Relaxed surfaces of Ba8Bi4O17 (Cm)

Miller indices refer to the conventional cell with roughly a = 20.2 Å, b = 9.0 Å, c = 6.4 Å, beta = 107.8°. A slab's termination, or an adsorbate's site, needn't be the most stable one. Unless it was free, the lattice is the bulk crystal's, which may come from another functional.

A (010) slab (24 Ba, 12 Bi and 51 O atoms), relaxed in r2SCAN with the first 39 atoms held:
87
Lattice="6.2833 0 0 0.4114 18.9147 0 0 0 29.2406" pbc="T T F"
O 0.236 6.116 12.266
Ba 0.233 9.698 12.315
Ba 3.382 12.917 12.301
Ba 3.069 6.073 12.363
O 6.504 12.64 12.357
Ba 3.169 0.241 12.524
O 3.156 3.183 12.483
Ba 6.318 3.459 12.539
Ba 6.416 15.531 12.477
O 3.583 15.573 12.574
O 4.041 8.666 12.88
O 4.429 1.566 14.62
O 1.466 1.966 14.62
Bi 3.131 3.24 14.62
O 4.75 4.581 14.62
O 1.817 4.893 14.62
Ba 6.118 6.744 14.62
O 1.624 8.538 14.62
Bi 3.422 9.577 14.62
O 5.302 10.641 14.62
O 2.409 11.359 14.62
Bi 6.507 12.617 14.62
O 4.724 13.849 14.62
O 1.679 14.59 14.62
Bi 3.501 15.77 14.62
O 5.393 16.688 14.62
O 2.734 17.692 14.62
Ba 0.482 18.771 14.62
O 4.041 8.666 16.361
Ba 3.169 0.241 16.716
Ba 6.318 3.459 16.702
O 3.583 15.573 16.667
O 3.156 3.183 16.757
Ba 6.416 15.531 16.764
Ba 3.069 6.073 16.877
Ba 0.233 9.698 16.925
O 6.504 12.64 16.884
Ba 3.382 12.917 16.94
O 0.236 6.116 16.974
Ba 3.218 0.497 8.017
O 2.958 3.176 8.053
O 5.691 0.849 8.222
O 0.395 5.866 8.184
Ba 0.26 3.274 8.304
Ba 3.126 5.905 8.407
O 1.898 17.766 9.016
Ba 3.391 9.516 9.923
O 4.656 7.33 10.022
Ba 3.39 15.882 9.997
Bi 0.498 18.86 9.987
O 5.005 4.45 10.239
Bi 6.377 6.277 10.181
O 4.77 18.328 10.234
Bi 3.246 3.024 10.254
O 1.908 4.612 10.349
O 1.678 7.587 10.26
O 5.159 11.134 10.344
Bi 0.28 12.654 10.34
O 5.127 14.119 10.252
O 1.175 1.721 10.375
O 1.726 14.119 10.379
O 1.739 11.189 10.507
O 0.898 18.254 11.932
O 0.898 18.254 17.309
O 1.739 11.189 18.734
O 1.175 1.721 18.866
O 1.908 4.612 18.892
O 5.159 11.134 18.897
Bi 0.28 12.654 18.901
O 1.726 14.119 18.862
Bi 3.246 3.024 18.987
O 5.005 4.45 19.001
O 1.678 7.587 18.981
O 5.127 14.119 18.989
O 4.77 18.328 19.007
Bi 6.377 6.277 19.059
O 4.656 7.33 19.219
Ba 3.39 15.882 19.243
Ba 3.391 9.516 19.318
Bi 0.498 18.86 19.253
O 1.898 17.766 20.225
Ba 3.126 5.905 20.834
Ba 0.26 3.274 20.937
O 5.691 0.849 21.019
O 0.395 5.866 21.057
Ba 3.218 0.497 21.224
O 2.958 3.176 21.188

A (001) slab (16 Ba, 8 Bi and 34 O atoms), relaxed in r2SCAN with the first 24 atoms held:
58
Lattice="8.8016 0 0 -4.4008 9.9026 0 0 0 28.0624" pbc="T T F"
Bi 4.401 9.599 12.183
O -2.264 9.662 12.191
Bi 0 9.685 12.187
O 2.264 9.662 12.191
O 4.401 4.092 12.315
O 0 5.467 12.33
O 0 1.681 12.927
Ba -2.144 6.875 12.964
Ba 2.144 6.875 12.964
O 4.401 1.632 13.901
O 4.401 8.799 14.127
O 0 8.231 14.162
Bi 4.401 3.634 14.34
Ba 0 3.884 14.258
O 2.661 4.687 14.662
O 6.141 4.687 14.662
Ba 2.081 0.432 15.292
Ba 6.72 0.432 15.292
O 0 5.582 16.09
Ba 4.401 7.138 16.075
O 0 2.283 16.217
Bi 0 7.645 16.252
O -2.047 7.857 16.272
O 2.047 7.857 16.272
O 0 9.444 7.987
Ba 0 2.119 8.19
O 4.401 7.518 8.359
Bi 4.401 1.489 8.467
O 2.559 2.424 8.535
O 6.242 2.424 8.535
Ba -2.418 8.577 9.341
Ba 2.418 8.577 9.341
Ba 4.401 5.413 9.455
O 0 3.731 9.996
O 0 0.532 10.146
O -2.001 5.979 10.083
O 2.001 5.979 10.083
Bi 0 5.773 10.351
O 4.401 1.322 10.539
O 0 7.906 10.839
Ba 2.149 2.618 11.347
Ba 6.653 2.618 11.347
O 4.401 7.662 11.424
O 4.401 3.118 16.365
O 0 9.886 16.767
Ba 2.138 4.536 17.475
Ba 6.663 4.536 17.475
O 4.401 9.443 17.939
O 2.123 1.405 18.043
O 6.679 1.405 18.043
Bi 0 1.614 18.12
O 4.401 5.835 18.13
Bi 4.401 1.524 18.241
O 0 7.259 18.312
O 0 3.442 18.945
Ba -2.026 8.625 18.975
Ba 2.026 8.625 18.975
O 4.401 0.064 19.728

A (40-1) slab (24 Ba, 12 Bi and 51 O atoms), relaxed in r2SCAN with the first 29 atoms held:
87
Lattice="8.8016 0 0 -4.4008 13.4978 0 0 0 27.6567" pbc="T T F"
O 4.401 1.874 12.302
Ba 4.401 4.407 12.329
O 0 6.609 12.425
O 4.401 11.074 12.479
Bi 4.401 8.994 12.736
O -2.264 9.016 12.795
Bi 0 9.029 12.814
O 2.264 9.016 12.795
Bi 0 13.361 12.821
Bi 0 4.482 12.86
O 4.401 6.899 12.914
Ba 0 0.051 13.006
O 2.047 4.561 13.058
O 6.755 4.561 13.058
O 0 11.274 13.379
O 0 2.489 13.531
O 2.661 0.059 13.905
O 6.141 0.059 13.905
Ba 2.32 6.566 14.813
Ba 6.482 6.566 14.813
O 4.401 9.24 14.84
Ba -2.305 11.068 14.903
Ba 2.305 11.068 14.903
O 4.401 4.29 15.038
Ba 2.144 2.57 15.074
Ba 6.658 2.57 15.074
O 0 4.955 15.088
O 0 8.352 15.243
O 4.401 12.697 15.354
Ba 4.401 8.914 7.762
O 0 1.978 8.218
Bi 4.401 4.55 8.347
O 0 11.046 8.408
Ba 0 4.467 8.548
O 4.401 11.425 8.543
Bi 0 9.016 8.648
Bi 0 13.427 8.559
Bi 4.401 13.474 8.607
O 4.401 6.612 8.68
O -2.058 8.964 8.66
O 2.058 8.964 8.66
O 0 6.954 8.837
O -2.27 13.403 8.78
O 2.27 13.403 8.78
O 4.401 1.945 9.089
O 2.755 4.457 9.633
O 6.047 4.457 9.633
Ba -2.349 11.05 10.326
Ba 2.349 11.05 10.326
Ba 2.167 2.09 10.471
Ba 6.635 2.09 10.471
Ba 2.31 6.986 10.481
Ba 6.492 6.986 10.481
O 0 0.226 10.618
O 4.401 8.866 10.654
O 0 9.351 10.742
O 0 12.793 10.806
O 0 3.817 10.915
Ba 0 13.449 16.53
O 0 2.399 16.826
O 4.401 6.504 16.919
O 0 10.899 16.99
Bi 4.401 4.45 17.097
O 4.401 2.372 17.179
O 2.179 4.473 17.155
O 6.622 4.473 17.155
Bi 0 4.551 17.184
O 2.055 0.13 17.285
O 6.747 0.13 17.285
Bi 0 8.789 17.25
Bi 4.401 13.433 17.284
Ba 4.401 8.976 17.584
O 0 6.624 17.741
O 4.401 11.489 18.035
O -1.778 8.95 18.272
O 1.778 8.95 18.272
Ba 2.128 2.232 18.944
Ba 6.673 2.232 18.944
Ba -1.935 11.638 19.116
Ba 1.935 11.638 19.116
O 0 4.098 19.198
O 4.401 4.48 19.176
O 0 0.659 19.259
Ba 2.442 6.432 19.313
Ba 6.36 6.432 19.313
O 0 13.101 19.321
O 4.401 7.716 19.779

A (100) slab (16 Ba, 8 Bi and 34 O atoms), relaxed in r2SCAN with the first 33 atoms held:
58
Lattice="6.2833 0 0 0 8.8016 0 0 0 34.4021" pbc="T T F"
Ba 3.169 2.096 12.24
Ba 3.169 6.706 12.24
Bi 0.075 4.401 12.361
Ba 0.07 0 12.625
O 0.694 2.661 13.272
O 0.694 6.141 13.272
O 4.56 4.401 13.4
O 2.323 0 13.703
O 4.982 0 14.708
Ba 2.77 4.401 15.194
Bi 3.09 0 15.625
O 3.172 2.047 15.822
O 3.172 6.755 15.822
Ba 6.005 2.144 15.865
Ba 6.005 6.658 15.865
O 1.267 0 16.805
O 4.753 4.401 17.045
O 1.403 4.401 17.357
O 4.313 0 17.546
Ba 2.971 2.32 18.479
Ba 2.971 6.482 18.479
Bi 6.067 4.401 18.698
Bi 6.096 0 18.779
O 6.092 2.264 18.756
O 6.092 6.538 18.756
O 1.997 0 20.037
O 4.402 4.401 19.972
O 1.082 4.401 20.372
O 4.891 0 20.754
Ba 6.105 2.305 21.698
Ba 6.105 6.497 21.698
Bi 3.011 0 21.819
Ba 3.006 4.401 22.082
O 4.937 0 8.124
O 0.996 4.401 8.281
Ba 6.135 2.149 9.058
Ba 6.135 6.652 9.058
Bi 2.809 4.401 9.213
Bi 3.2 0 9.279
O 3.123 2.163 9.377
O 3.123 6.638 9.377
O 1.229 0 10.202
O 5.318 4.401 10.609
O 4.295 0 11.044
O 1.972 4.401 11.227
O 3.536 1.867 22.491
O 3.536 6.935 22.491
O 1.186 0 22.755
O 5.382 4.401 23.082
O 0.104 2.333 24.705
O 2.192 4.401 24.655
O 0.104 6.468 24.705
Bi 0.16 4.401 24.865
Ba 3.706 2.326 25.232
Ba 3.706 6.476 25.232
Ba 0.738 0 25.26
O 3.189 0 25.759
O 5.035 4.401 26.314

A (11-1) slab (24 Ba, 12 Bi and 51 O atoms), relaxed in r2SCAN with the first 35 atoms held:
87
Lattice="10.8142 0 0 -5.2876 9.4588 0 0 0 31.453" pbc="T T F"
O 7.92 2.155 12.247
O 4.595 0.718 12.3
O -2.841 8.202 12.28
Ba 1.972 2.628 13.013
Bi 7.272 6.209 13.226
Ba 7.123 0.052 13.327
Ba -1.744 3.275 14.346
O 0.932 0.808 14.437
O 6.427 4.215 14.375
Ba 3.549 5.888 14.443
O 1.024 7.381 14.425
O -1.697 6.163 14.538
Ba -1.671 9.104 14.624
O 3.655 3.226 14.719
O 0.82 4.449 14.659
O 6.003 7.435 15.026
O 5.814 1.098 15.179
O 8.926 0.663 15.391
Bi 5.368 3.009 15.837
Bi 0.057 6.084 15.757
Bi 5.414 9.202 15.882
O -0.698 7.739 16.844
O 4.658 4.912 16.866
Ba 1.93 3.229 16.968
O 1.781 6.119 17.021
O 6.986 3.183 17.097
O -0.884 4.72 17.052
Ba 7.325 5.84 17.138
Ba 1.741 9.06 17.059
O 0.944 0.627 17.413
O 4.269 2.064 17.361
O 4.322 8.111 17.393
Ba 9.136 2.537 18.126
Bi 3.622 6.119 18.339
Ba -1.816 9.421 18.44
Ba 5.353 2.837 8.202
O 5.055 0.782 9.411
Ba 1.391 3.587 9.436
O -1.048 4.415 9.409
Ba 2.027 8.743 9.379
O 4.888 7.307 9.463
O 4.078 4.206 9.641
O 1.874 6.16 9.631
O 9.174 1.173 9.714
O 7.04 3.518 9.722
Ba -3.265 6.095 9.693
O -1.039 7.537 10.052
O 2.072 1.091 10.357
Bi 8.887 2.995 10.61
Bi 3.704 6.08 10.634
Bi -1.617 9.348 10.714
Ba 5.402 9.2 11.345
O -0.139 3.08 11.746
O 3.013 7.862 11.691
Ba 5.506 3.266 11.93
O -2.429 4.974 11.93
Ba 0.146 5.946 11.924
O 5.494 5.995 11.913
O 2.776 4.875 12.102
Ba 5.485 3.104 19.481
Ba -0.124 5.859 19.494
O 2.816 4.165 19.665
O 8.04 4.553 19.682
O 5.513 6.211 19.721
Ba 5.433 9.007 19.728
O 8.132 1.026 19.892
O -2.498 7.465 19.924
O -0.041 3.268 19.967
O 2.459 7.451 20.071
O 2.015 1.05 20.231
O 5.315 0.447 20.327
Bi 7.256 6.05 20.985
Bi 1.646 2.901 21.082
Bi 1.787 9.098 21.08
Ba 8.775 2.972 21.799
Ba 3.866 5.424 21.883
O 6.344 4.514 21.997
O 1.229 5.041 22.025
Ba -1.913 9.406 22.055
O 3.365 2.814 22.18
O -1.675 5.684 22.209
O 6.437 7.7 22.172
O 0.346 7.969 22.408
O 0.383 1.918 22.522
O 8.322 0.145 22.659
Bi 0.026 6.107 23.275
Ba 5.262 9.341 23.565
